Relaxed structures from a DFT study of interstitial H at the 1/2⟨110⟩ edge dislocation in Rh (Fm-3m)

They can include metastable forms and reference structures, such as a clean host or a free molecule. Learned potentials proposed many of the starting structures, and made any amorphous part.

The defect in the dipole's cell (HRh744), relaxed in PBEsol with the first 494 atoms held:
745
Lattice="41.6992 0 0 0.0692 26.1953 2.3156 0 0 9.2623" pbc="T T T"
Rh 16.78 1.034 0.742
Rh 14 1.176 0.719
Rh 0.006 1.285 0.7
Rh 11.214 1.309 0.691
Rh 2.791 1.379 0.671
Rh 5.601 1.407 0.656
Rh 8.422 1.389 0.664
Rh 22.491 7.32 0.716
Rh 19.832 7.403 0.717
Rh 17.188 7.516 0.725
Rh 35.806 7.503 0.72
Rh 38.43 7.634 0.739
Rh 14.578 7.658 0.751
Rh 12.017 7.824 0.811
Rh 41.007 7.792 0.788
Rh 1.848 7.905 0.868
Rh 4.384 7.889 0.949
Rh 9.481 7.899 0.9
Rh 6.939 7.875 0.963
Rh 7.033 3.547 1.344
Rh 12.718 3.399 1.441
Rh 1.308 3.503 1.411
Rh 9.903 3.521 1.391
Rh 4.162 3.551 1.354
Rh 18.252 3.119 1.499
Rh 15.493 3.253 1.474
Rh 40.213 3.371 1.452
Rh 21.224 9.548 1.485
Rh 23.859 9.484 1.477
Rh 26.498 9.463 1.474
Rh 29.138 9.481 1.477
Rh 31.776 9.541 1.483
Rh 18.597 9.649 1.496
Rh 34.407 9.638 1.492
Rh 15.987 9.783 1.515
Rh 37.022 9.764 1.509
Rh 13.395 9.936 1.548
Rh 39.62 9.91 1.537
Rh 21.361 16.123 1.467
Rh 18.775 16.253 1.508
Rh 16.181 16.405 1.539
Rh 0.509 10.043 1.577
Rh 3.093 10.103 1.615
Rh 5.663 10.103 1.632
Rh 8.229 10.099 1.623
Rh 10.809 10.058 1.59
Rh 13.569 16.535 1.557
Rh 39.457 16.518 1.558
Rh 0.388 16.619 1.567
Rh 10.941 16.633 1.568
Rh 3.026 16.684 1.574
Rh 5.665 16.708 1.577
Rh 8.304 16.691 1.575
Rh 5.607 5.671 1.94
Rh 2.731 5.662 2.002
Rh 8.459 5.662 1.965
Rh 11.401 5.601 2.108
Rh 16.992 5.339 2.244
Rh 14.24 5.472 2.208
Rh 38.702 5.452 2.223
Rh 41.498 5.583 2.156
Rh 22.575 11.704 2.241
Rh 25.194 11.664 2.229
Rh 27.812 11.662 2.229
Rh 30.432 11.698 2.241
Rh 7.062 25.436 2.25
Rh 19.714 5.225 2.262
Rh 19.958 11.789 2.258
Rh 33.052 11.78 2.257
Rh 17.351 11.916 2.278
Rh 35.662 11.901 2.276
Rh 38.263 12.043 2.299
Rh 14.754 12.065 2.305
Rh 12.157 12.201 2.336
Rh 40.862 12.181 2.328
Rh 17.592 18.531 2.305
Rh 14.976 18.669 2.328
Rh 1.667 18.846 2.336
Rh 12.33 18.779 2.334
Rh 40.704 18.763 2.335
Rh 4.334 18.893 2.336
Rh 7.002 18.897 2.336
Rh 9.669 18.858 2.336
Rh 18.145 25.012 2.33
Rh 15.367 25.154 2.306
Rh 12.598 25.284 2.283
Rh 40.458 25.262 2.287
Rh 1.52 25.368 2.266
Rh 4.286 25.429 2.251
Rh 9.834 25.385 2.261
Rh 1.765 12.274 2.36
Rh 4.365 12.309 2.383
Rh 6.959 12.308 2.386
Rh 9.555 12.281 2.368
Rh 15.391 1.105 3.046
Rh 12.607 1.247 3.021
Rh 40.314 1.221 3.028
Rh 1.398 1.339 3
Rh 4.191 1.401 2.976
Rh 7.014 1.404 2.972
Rh 9.82 1.358 2.991
Rh 23.824 7.293 3.031
Rh 21.16 7.357 3.032
Rh 34.484 7.447 3.033
Rh 18.507 7.456 3.035
Rh 15.878 7.583 3.05
Rh 37.122 7.566 3.042
Rh 21.312 13.932 3.018
Rh 23.912 13.874 2.99
Rh 34.305 14.039 3.05
Rh 18.166 0.966 3.069
Rh 13.291 7.742 3.093
Rh 39.725 7.71 3.074
Rh 0.58 7.864 3.14
Rh 18.713 14.05 3.051
Rh 16.117 14.2 3.079
Rh 36.904 14.182 3.078
Rh 13.514 14.338 3.102
Rh 39.507 14.319 3.099
Rh 0.423 14.427 3.116
Rh 10.9 14.44 3.12
Rh 3.044 14.491 3.131
Rh 5.663 14.512 3.139
Rh 8.281 14.496 3.134
Rh 16.527 20.783 3.133
Rh 13.798 20.905 3.111
Rh 0.26 20.987 3.099
Rh 11.084 21.003 3.098
Rh 2.967 21.057 3.092
Rh 5.671 21.086 3.089
Rh 8.376 21.067 3.091
Rh 3.115 7.908 3.229
Rh 10.748 7.88 3.169
Rh 5.66 7.875 3.282
Rh 8.213 7.888 3.255
Rh 2.727 3.541 3.696
Rh 5.598 3.55 3.658
Rh 8.47 3.543 3.677
Rh 11.318 3.47 3.736
Rh 19.627 3.06 3.824
Rh 16.875 3.184 3.803
Rh 14.108 3.325 3.774
Rh 38.828 3.302 3.783
Rh 41.604 3.441 3.75
Rh 22.541 9.511 3.796
Rh 25.179 9.468 3.791
Rh 27.818 9.467 3.79
Rh 30.457 9.506 3.795
Rh 19.909 9.594 3.805
Rh 33.093 9.586 3.803
Rh 17.29 9.713 3.82
Rh 35.717 9.698 3.815
Rh 38.323 9.835 3.837
Rh 14.689 9.859 3.846
Rh 20.069 16.18 3.804
Rh 17.48 16.331 3.841
Rh 1.567 23.199 3.843
Rh 9.782 23.215 3.841
Rh 4.304 23.256 3.836
Rh 7.043 23.263 3.835
Rh 12.102 10.006 3.884
Rh 40.914 9.983 3.872
Rh 1.802 10.084 3.913
Rh 4.38 10.106 3.942
Rh 6.945 10.101 3.946
Rh 9.517 10.087 3.924
Rh 14.877 16.474 3.865
Rh 38.149 16.457 3.866
Rh 12.256 16.589 3.879
Rh 40.77 16.573 3.879
Rh 1.706 16.656 3.886
Rh 4.346 16.701 3.892
Rh 6.985 16.704 3.892
Rh 9.623 16.667 3.887
Rh 18.038 22.864 3.904
Rh 15.274 23.003 3.876
Rh 12.524 23.124 3.856
Rh 40.526 23.104 3.858
Rh 9.921 5.642 4.338
Rh 4.181 5.672 4.271
Rh 7.027 5.668 4.258
Rh 1.252 5.631 4.398
Rh 15.623 5.404 4.545
Rh 12.839 5.542 4.488
Rh 40.089 5.519 4.515
Rh 26.503 11.659 4.543
Rh 21.071 5.178 4.583
Rh 18.355 5.279 4.57
Rh 37.33 5.388 4.554
Rh 21.266 11.741 4.565
Rh 23.885 11.679 4.55
Rh 29.122 11.675 4.55
Rh 31.743 11.733 4.564
Rh 18.653 11.848 4.583
Rh 34.359 11.836 4.581
Rh 16.052 11.989 4.606
Rh 36.964 11.971 4.602
Rh 13.456 12.138 4.636
Rh 39.562 12.115 4.629
Rh 18.882 18.449 4.597
Rh 16.289 18.604 4.635
Rh 13.655 18.728 4.648
Rh 39.378 18.711 4.65
Rh 16.755 25.083 4.633
Rh 13.981 25.221 4.61
Rh 0.14 25.319 4.592
Rh 11.216 25.34 4.587
Rh 2.901 25.405 4.573
Rh 5.673 25.44 4.565
Rh 8.449 25.417 4.569
Rh 0.464 12.235 4.659
Rh 10.856 12.248 4.668
Rh 3.066 12.298 4.689
Rh 5.662 12.311 4.703
Rh 8.256 12.3 4.695
Rh 0.334 18.808 4.651
Rh 11.001 18.823 4.651
Rh 3 18.874 4.652
Rh 5.669 18.9 4.652
Rh 8.336 18.883 4.652
Rh 0.006 1.285 5.331
Rh 11.214 1.309 5.322
Rh 2.791 1.379 5.302
Rh 5.601 1.407 5.287
Rh 8.422 1.389 5.295
Rh 22.491 7.32 5.347
Rh 19.832 7.403 5.348
Rh 22.613 13.896 5.318
Rh 20.012 13.984 5.35
Rh 16.78 1.034 5.373
Rh 14 1.176 5.35
Rh 17.188 7.516 5.356
Rh 35.806 7.503 5.351
Rh 38.43 7.634 5.37
Rh 14.578 7.658 5.382
Rh 12.017 7.824 5.443
Rh 41.007 7.792 5.419
Rh 17.415 14.124 5.381
Rh 35.604 14.11 5.38
Rh 14.817 14.272 5.407
Rh 38.204 14.253 5.405
Rh 12.208 14.394 5.427
Rh 40.813 14.378 5.423
Rh 1.733 14.465 5.44
Rh 9.59 14.474 5.443
Rh 15.16 20.847 5.436
Rh 40.603 20.94 5.42
Rh 1.614 21.026 5.41
Rh 9.729 21.04 5.409
Rh 12.44 20.958 5.419
Rh 4.32 21.077 5.406
Rh 7.023 21.083 5.405
Rh 1.848 7.905 5.5
Rh 9.481 7.899 5.531
Rh 4.354 14.506 5.452
Rh 6.972 14.509 5.454
Rh 17.906 20.715 5.468
Rh 4.384 7.889 5.58
Rh 6.939 7.875 5.594
Rh 1.308 3.503 6.042
Rh 7.033 3.547 5.975
Rh 9.903 3.521 6.022
Rh 4.162 3.551 5.985
Rh 18.252 3.119 6.13
Rh 15.493 3.252 6.105
Rh 12.718 3.399 6.072
Rh 40.213 3.371 6.083
Rh 21.224 9.548 6.116
Rh 23.859 9.484 6.108
Rh 26.498 9.463 6.105
Rh 29.138 9.481 6.108
Rh 31.776 9.541 6.114
Rh 18.597 9.649 6.127
Rh 34.407 9.638 6.123
Rh 15.987 9.783 6.147
Rh 37.022 9.764 6.14
Rh 21.361 16.123 6.098
Rh 18.775 16.253 6.139
Rh 5.673 23.266 6.15
Rh 13.395 9.936 6.179
Rh 39.62 9.91 6.169
Rh 0.509 10.043 6.208
Rh 3.093 10.103 6.246
Rh 10.809 10.058 6.221
Rh 16.181 16.405 6.17
Rh 13.569 16.535 6.188
Rh 39.457 16.518 6.189
Rh 0.388 16.619 6.198
Rh 10.941 16.633 6.199
Rh 3.026 16.684 6.205
Rh 5.665 16.708 6.208
Rh 8.304 16.691 6.206
Rh 16.654 22.935 6.205
Rh 13.897 23.066 6.181
Rh 0.198 23.155 6.166
Rh 2.935 23.233 6.154
Rh 8.413 23.245 6.153
Rh 11.152 23.174 6.163
Rh 5.663 10.103 6.263
Rh 8.229 10.099 6.254
Rh 2.731 5.662 6.633
Rh 5.607 5.671 6.571
Rh 8.459 5.662 6.597
Rh 11.401 5.601 6.739
Rh 14.24 5.472 6.839
Rh 41.498 5.583 6.787
Rh 19.714 5.225 6.893
Rh 16.992 5.339 6.875
Rh 38.702 5.452 6.854
Rh 22.575 11.704 6.872
Rh 25.194 11.664 6.86
Rh 27.812 11.662 6.861
Rh 30.432 11.698 6.872
Rh 19.958 11.789 6.889
Rh 33.052 11.78 6.888
Rh 17.351 11.916 6.909
Rh 35.662 11.901 6.907
Rh 38.263 12.043 6.93
Rh 14.754 12.065 6.936
Rh 17.592 18.531 6.936
Rh 15.367 25.154 6.937
Rh 12.598 25.284 6.914
Rh 40.458 25.262 6.919
Rh 1.52 25.368 6.897
Rh 4.286 25.429 6.883
Rh 7.062 25.436 6.881
Rh 9.834 25.385 6.892
Rh 12.157 12.201 6.967
Rh 40.862 12.181 6.959
Rh 1.765 12.274 6.991
Rh 4.365 12.309 7.014
Rh 6.959 12.308 7.017
Rh 9.555 12.281 6.999
Rh 14.976 18.669 6.959
Rh 1.667 18.846 6.967
Rh 12.33 18.779 6.965
Rh 40.704 18.763 6.967
Rh 4.334 18.893 6.967
Rh 7.002 18.897 6.967
Rh 9.669 18.858 6.967
Rh 18.145 25.012 6.961
Rh 1.398 1.339 7.631
Rh 4.191 1.401 7.607
Rh 7.014 1.404 7.603
Rh 9.82 1.358 7.622
Rh 21.312 13.932 7.649
Rh 23.912 13.874 7.621
Rh 18.166 0.966 7.7
Rh 15.391 1.105 7.677
Rh 12.607 1.247 7.652
Rh 40.314 1.221 7.659
Rh 23.824 7.293 7.662
Rh 21.16 7.357 7.663
Rh 34.484 7.447 7.663
Rh 18.507 7.456 7.666
Rh 15.878 7.583 7.681
Rh 37.122 7.566 7.673
Rh 13.291 7.742 7.723
Rh 39.725 7.71 7.705
Rh 34.305 14.039 7.682
Rh 18.713 14.05 7.682
Rh 16.117 14.2 7.711
Rh 36.904 14.182 7.709
Rh 13.514 14.338 7.733
Rh 39.507 14.319 7.73
Rh 0.423 14.427 7.747
Rh 13.798 20.905 7.742
Rh 0.26 20.987 7.73
Rh 11.084 21.003 7.729
Rh 2.967 21.057 7.723
Rh 5.671 21.086 7.721
Rh 8.376 21.067 7.722
Rh 0.58 7.864 7.771
Rh 10.748 7.88 7.8
Rh 10.9 14.44 7.751
Rh 3.044 14.491 7.762
Rh 5.663 14.512 7.77
Rh 8.281 14.496 7.765
Rh 16.527 20.783 7.764
Rh 3.115 7.909 7.86
Rh 5.66 7.875 7.913
Rh 8.213 7.888 7.885
Rh 2.727 3.541 8.327
Rh 5.598 3.55 8.288
Rh 8.47 3.543 8.308
Rh 16.874 3.183 8.434
Rh 14.108 3.325 8.405
Rh 38.828 3.302 8.414
Rh 41.604 3.441 8.381
Rh 11.318 3.469 8.366
Rh 22.541 9.511 8.427
Rh 25.179 9.468 8.421
Rh 27.818 9.467 8.421
Rh 30.457 9.506 8.426
Rh 19.909 9.594 8.436
Rh 33.093 9.586 8.434
Rh 35.717 9.698 8.446
Rh 20.069 16.18 8.434
Rh 19.627 3.06 8.455
Rh 17.29 9.713 8.451
Rh 38.323 9.835 8.468
Rh 14.689 9.859 8.477
Rh 12.102 10.006 8.515
Rh 40.914 9.983 8.503
Rh 1.802 10.084 8.544
Rh 17.48 16.331 8.471
Rh 14.877 16.474 8.496
Rh 38.149 16.457 8.497
Rh 12.256 16.589 8.51
Rh 40.77 16.573 8.51
Rh 1.706 16.656 8.517
Rh 4.346 16.701 8.523
Rh 6.985 16.704 8.523
Rh 9.623 16.667 8.518
Rh 18.038 22.864 8.535
Rh 15.274 23.003 8.507
Rh 12.524 23.124 8.487
Rh 40.526 23.104 8.489
Rh 1.567 23.199 8.474
Rh 9.782 23.215 8.472
Rh 4.304 23.256 8.467
Rh 7.043 23.263 8.466
Rh 4.38 10.106 8.573
Rh 6.945 10.101 8.577
Rh 9.517 10.087 8.555
Rh 4.181 5.672 8.902
Rh 7.027 5.668 8.889
Rh 1.251 5.631 9.029
Rh 9.921 5.642 8.969
Rh 12.839 5.542 9.119
Rh 40.089 5.519 9.145
Rh 21.071 5.178 9.214
Rh 18.355 5.279 9.201
Rh 15.623 5.404 9.176
Rh 37.33 5.388 9.185
Rh 21.266 11.741 9.196
Rh 23.885 11.679 9.181
Rh 26.503 11.659 9.174
Rh 29.122 11.675 9.181
Rh 31.743 11.733 9.195
Rh 18.653 11.848 9.214
Rh 34.359 11.836 9.212
Rh 16.052 11.989 9.237
Rh 36.964 11.971 9.233
Rh 18.882 18.449 9.228
Rh 13.981 25.221 9.241
Rh 0.14 25.319 9.223
Rh 11.216 25.34 9.218
Rh 2.901 25.405 9.204
Rh 5.673 25.44 9.196
Rh 8.449 25.417 9.2
Rh 13.456 12.138 9.266
Rh 39.562 12.115 9.259
Rh 0.464 12.235 9.29
Rh 10.856 12.248 9.299
Rh 3.066 12.298 9.32
Rh 5.662 12.311 9.334
Rh 8.256 12.3 9.326
Rh 16.289 18.604 9.266
Rh 13.655 18.728 9.279
Rh 39.378 18.711 9.28
Rh 0.334 18.808 9.282
Rh 11.001 18.823 9.282
Rh 3 18.874 9.282
Rh 5.669 18.9 9.283
Rh 8.336 18.883 9.282
Rh 16.755 25.083 9.264
Rh 22.613 13.896 9.949
Rh 20.012 13.984 9.981
Rh 17.415 14.124 10.012
Rh 35.604 14.11 10.011
Rh 14.817 14.272 10.038
Rh 38.204 14.253 10.035
Rh 1.614 21.026 10.041
Rh 9.729 21.04 10.04
Rh 12.44 20.958 10.05
Rh 4.32 21.078 10.036
Rh 7.023 21.083 10.036
Rh 12.208 14.394 10.057
Rh 40.813 14.378 10.054
Rh 1.733 14.465 10.071
Rh 4.354 14.506 10.083
Rh 6.972 14.509 10.085
Rh 9.59 14.474 10.074
Rh 17.906 20.715 10.099
Rh 15.16 20.847 10.066
Rh 40.603 20.94 10.051
Rh 16.654 22.935 10.836
Rh 13.897 23.066 10.812
Rh 0.198 23.155 10.796
Rh 2.935 23.233 10.785
Rh 8.413 23.245 10.784
Rh 11.152 23.174 10.794
Rh 5.673 23.266 10.781
Rh 36.155 1.021 0.745
Rh 38.926 1.154 0.724
Rh 25.158 7.276 0.715
Rh 27.826 7.275 0.714
Rh 30.494 7.317 0.715
Rh 33.157 7.396 0.715
Rh 25.078 0.741 0.801
Rh 27.856 0.736 0.798
Rh 22.312 0.797 0.787
Rh 30.632 0.791 0.785
Rh 19.548 0.902 0.765
Rh 33.393 0.896 0.766
Rh 23.943 16.071 1.432
Rh 26.511 16.066 1.42
Rh 29.079 16.064 1.434
Rh 23.737 2.934 1.528
Rh 26.476 2.904 1.532
Rh 29.216 2.929 1.528
Rh 20.998 3.009 1.517
Rh 31.954 3.004 1.518
Rh 34.697 3.111 1.501
Rh 37.448 3.235 1.48
Rh 31.661 16.114 1.47
Rh 34.249 16.243 1.51
Rh 36.845 16.39 1.54
Rh 25.235 18.288 2.095
Rh 27.79 18.286 2.097
Rh 35.967 5.328 2.249
Rh 22.696 18.27 2.165
Rh 30.328 18.259 2.173
Rh 20.159 18.366 2.25
Rh 22.425 5.14 2.272
Rh 25.132 5.091 2.276
Rh 27.836 5.089 2.276
Rh 30.541 5.135 2.272
Rh 33.25 5.219 2.263
Rh 32.866 18.358 2.258
Rh 35.438 18.519 2.309
Rh 38.057 18.652 2.33
Rh 34.928 25.002 2.328
Rh 37.696 25.136 2.308
Rh 23.712 24.789 2.383
Rh 26.515 24.768 2.402
Rh 29.351 24.795 2.41
Rh 20.927 24.878 2.356
Rh 32.158 24.874 2.358
Rh 37.54 1.087 3.05
Rh 26.492 7.27 3.03
Rh 29.16 7.291 3.03
Rh 31.826 7.352 3.03
Rh 26.507 13.859 2.979
Rh 29.102 13.869 2.991
Rh 31.705 13.924 3.019
Rh 26.469 0.73 3.116
Rh 20.93 0.845 3.092
Rh 23.694 0.762 3.111
Rh 29.245 0.756 3.107
Rh 32.011 0.839 3.091
Rh 34.773 0.956 3.07
Rh 36.525 20.767 3.129
Rh 39.248 20.887 3.11
Rh 19.3 20.646 3.182
Rh 33.763 20.634 3.173
Rh 22.19 20.537 3.317
Rh 30.878 20.526 3.306
Rh 25.094 20.499 3.419
Rh 27.945 20.497 3.423
Rh 25.228 16.068 3.738
Rh 27.793 16.065 3.739
Rh 25.107 2.911 3.846
Rh 27.846 2.909 3.845
Rh 22.368 2.966 3.839
Rh 30.584 2.961 3.838
Rh 33.324 3.054 3.825
Rh 36.071 3.171 3.807
Rh 22.653 16.087 3.763
Rh 30.368 16.079 3.765
Rh 32.955 16.171 3.806
Rh 35.545 16.318 3.842
Rh 20.82 22.72 3.94
Rh 32.248 22.712 3.938
Rh 35.026 22.852 3.901
Rh 37.782 22.986 3.876
Rh 23.652 22.631 3.996
Rh 26.519 22.618 4.03
Rh 29.408 22.614 4.005
Rh 23.963 18.273 4.439
Rh 26.513 18.295 4.4
Rh 29.062 18.266 4.445
Rh 21.429 18.301 4.526
Rh 31.595 18.292 4.534
Rh 23.78 5.109 4.59
Rh 26.484 5.083 4.592
Rh 29.188 5.106 4.59
Rh 31.895 5.173 4.583
Rh 34.607 5.271 4.572
Rh 34.145 18.442 4.603
Rh 36.743 18.588 4.638
Rh 36.311 25.07 4.634
Rh 39.078 25.201 4.613
Rh 22.319 24.826 4.687
Rh 25.115 24.77 4.709
Rh 27.942 24.761 4.706
Rh 30.754 24.816 4.683
Rh 19.536 24.942 4.657
Rh 33.537 24.935 4.657
Rh 25.158 7.276 5.346
Rh 27.826 7.274 5.346
Rh 30.494 7.316 5.346
Rh 33.156 7.396 5.346
Rh 25.211 13.863 5.297
Rh 27.804 13.86 5.298
Rh 30.403 13.889 5.319
Rh 25.08 0.739 5.43
Rh 27.861 0.735 5.428
Rh 22.311 0.797 5.418
Rh 30.628 0.791 5.415
Rh 19.549 0.902 5.396
Rh 33.392 0.895 5.395
Rh 36.155 1.021 5.375
Rh 38.926 1.154 5.355
Rh 33.006 13.974 5.351
Rh 37.888 20.829 5.434
Rh 32.354 20.571 5.534
Rh 35.154 20.701 5.461
Rh 20.722 20.583 5.551
Rh 23.657 20.509 5.7
Rh 26.517 20.498 5.743
Rh 29.393 20.504 5.702
Rh 20.998 3.009 6.148
Rh 31.954 3.003 6.148
Rh 34.697 3.11 6.132
Rh 37.448 3.235 6.112
Rh 23.943 16.071 6.063
Rh 26.511 16.067 6.051
Rh 29.079 16.065 6.065
Rh 31.661 16.114 6.101
Rh 34.249 16.243 6.141
Rh 23.737 2.933 6.159
Rh 26.476 2.903 6.162
Rh 29.216 2.929 6.158
Rh 36.845 16.389 6.171
Rh 19.425 22.791 6.236
Rh 33.644 22.783 6.23
Rh 36.405 22.921 6.203
Rh 39.155 23.047 6.182
Rh 25.084 22.622 6.331
Rh 27.957 22.617 6.331
Rh 22.228 22.661 6.282
Rh 30.847 22.652 6.273
Rh 25.235 18.288 6.725
Rh 27.79 18.286 6.728
Rh 22.696 18.27 6.796
Rh 30.328 18.26 6.804
Rh 22.426 5.139 6.903
Rh 25.132 5.09 6.907
Rh 27.836 5.089 6.907
Rh 30.541 5.135 6.903
Rh 33.25 5.219 6.894
Rh 35.967 5.328 6.88
Rh 20.159 18.366 6.881
Rh 32.865 18.36 6.888
Rh 35.438 18.518 6.94
Rh 37.696 25.136 6.939
Rh 38.057 18.652 6.961
Rh 23.714 24.789 7.015
Rh 26.528 24.762 7.021
Rh 29.353 24.783 6.999
Rh 20.928 24.878 6.987
Rh 32.146 24.871 6.981
Rh 34.927 25.003 6.959
Rh 26.507 13.858 7.61
Rh 29.103 13.868 7.622
Rh 26.469 0.732 7.749
Rh 20.93 0.845 7.724
Rh 23.693 0.762 7.741
Rh 29.245 0.763 7.739
Rh 32.012 0.84 7.723
Rh 34.774 0.957 7.701
Rh 37.54 1.087 7.681
Rh 26.492 7.269 7.661
Rh 29.16 7.29 7.661
Rh 31.826 7.352 7.661
Rh 31.705 13.924 7.65
Rh 39.248 20.887 7.741
Rh 19.3 20.645 7.813
Rh 33.769 20.633 7.801
Rh 36.526 20.767 7.76
Rh 22.191 20.537 7.949
Rh 30.898 20.524 7.929
Rh 25.089 20.497 8.047
Rh 27.937 20.495 8.052
Rh 36.071 3.171 8.438
Rh 22.653 16.087 8.394
Rh 25.228 16.067 8.369
Rh 27.793 16.063 8.37
Rh 30.369 16.079 8.397
Rh 32.955 16.172 8.437
Rh 25.106 2.912 8.477
Rh 27.846 2.91 8.477
Rh 22.368 2.966 8.47
Rh 30.585 2.961 8.47
Rh 33.325 3.055 8.456
Rh 35.545 16.317 8.473
Rh 35.029 22.853 8.532
Rh 37.782 22.986 8.507
Rh 23.651 22.632 8.628
Rh 26.504 22.613 8.646
Rh 29.418 22.597 8.585
Rh 20.82 22.72 8.571
Rh 32.266 22.708 8.557
Rh 26.512 18.289 9.031
Rh 23.963 18.272 9.071
Rh 29.06 18.265 9.075
Rh 23.779 5.11 9.222
Rh 26.484 5.083 9.223
Rh 29.188 5.106 9.221
Rh 31.895 5.173 9.215
Rh 34.608 5.271 9.204
Rh 21.429 18.301 9.157
Rh 31.595 18.29 9.166
Rh 34.145 18.442 9.235
Rh 39.079 25.201 9.244
Rh 36.743 18.588 9.269
Rh 22.318 24.826 9.318
Rh 25.117 24.77 9.338
Rh 27.912 24.775 9.321
Rh 30.781 24.831 9.299
Rh 19.535 24.942 9.288
Rh 33.539 24.935 9.286
Rh 36.313 25.07 9.265
Rh 25.211 13.863 9.929
Rh 27.804 13.86 9.929
Rh 30.403 13.889 9.95
Rh 33.006 13.975 9.982
Rh 35.155 20.701 10.093
Rh 37.889 20.829 10.065
H 29.351 23.658 10.144
Rh 20.722 20.583 10.182
Rh 32.361 20.567 10.163
Rh 23.657 20.509 10.333
Rh 29.391 20.495 10.332
Rh 26.508 20.49 10.372
Rh 36.406 22.921 10.834
Rh 39.156 23.047 10.813
Rh 30.878 22.632 10.916
Rh 22.227 22.661 10.913
Rh 19.424 22.791 10.867
Rh 33.645 22.782 10.863
Rh 25.086 22.622 10.964
Rh 27.916 22.597 10.983
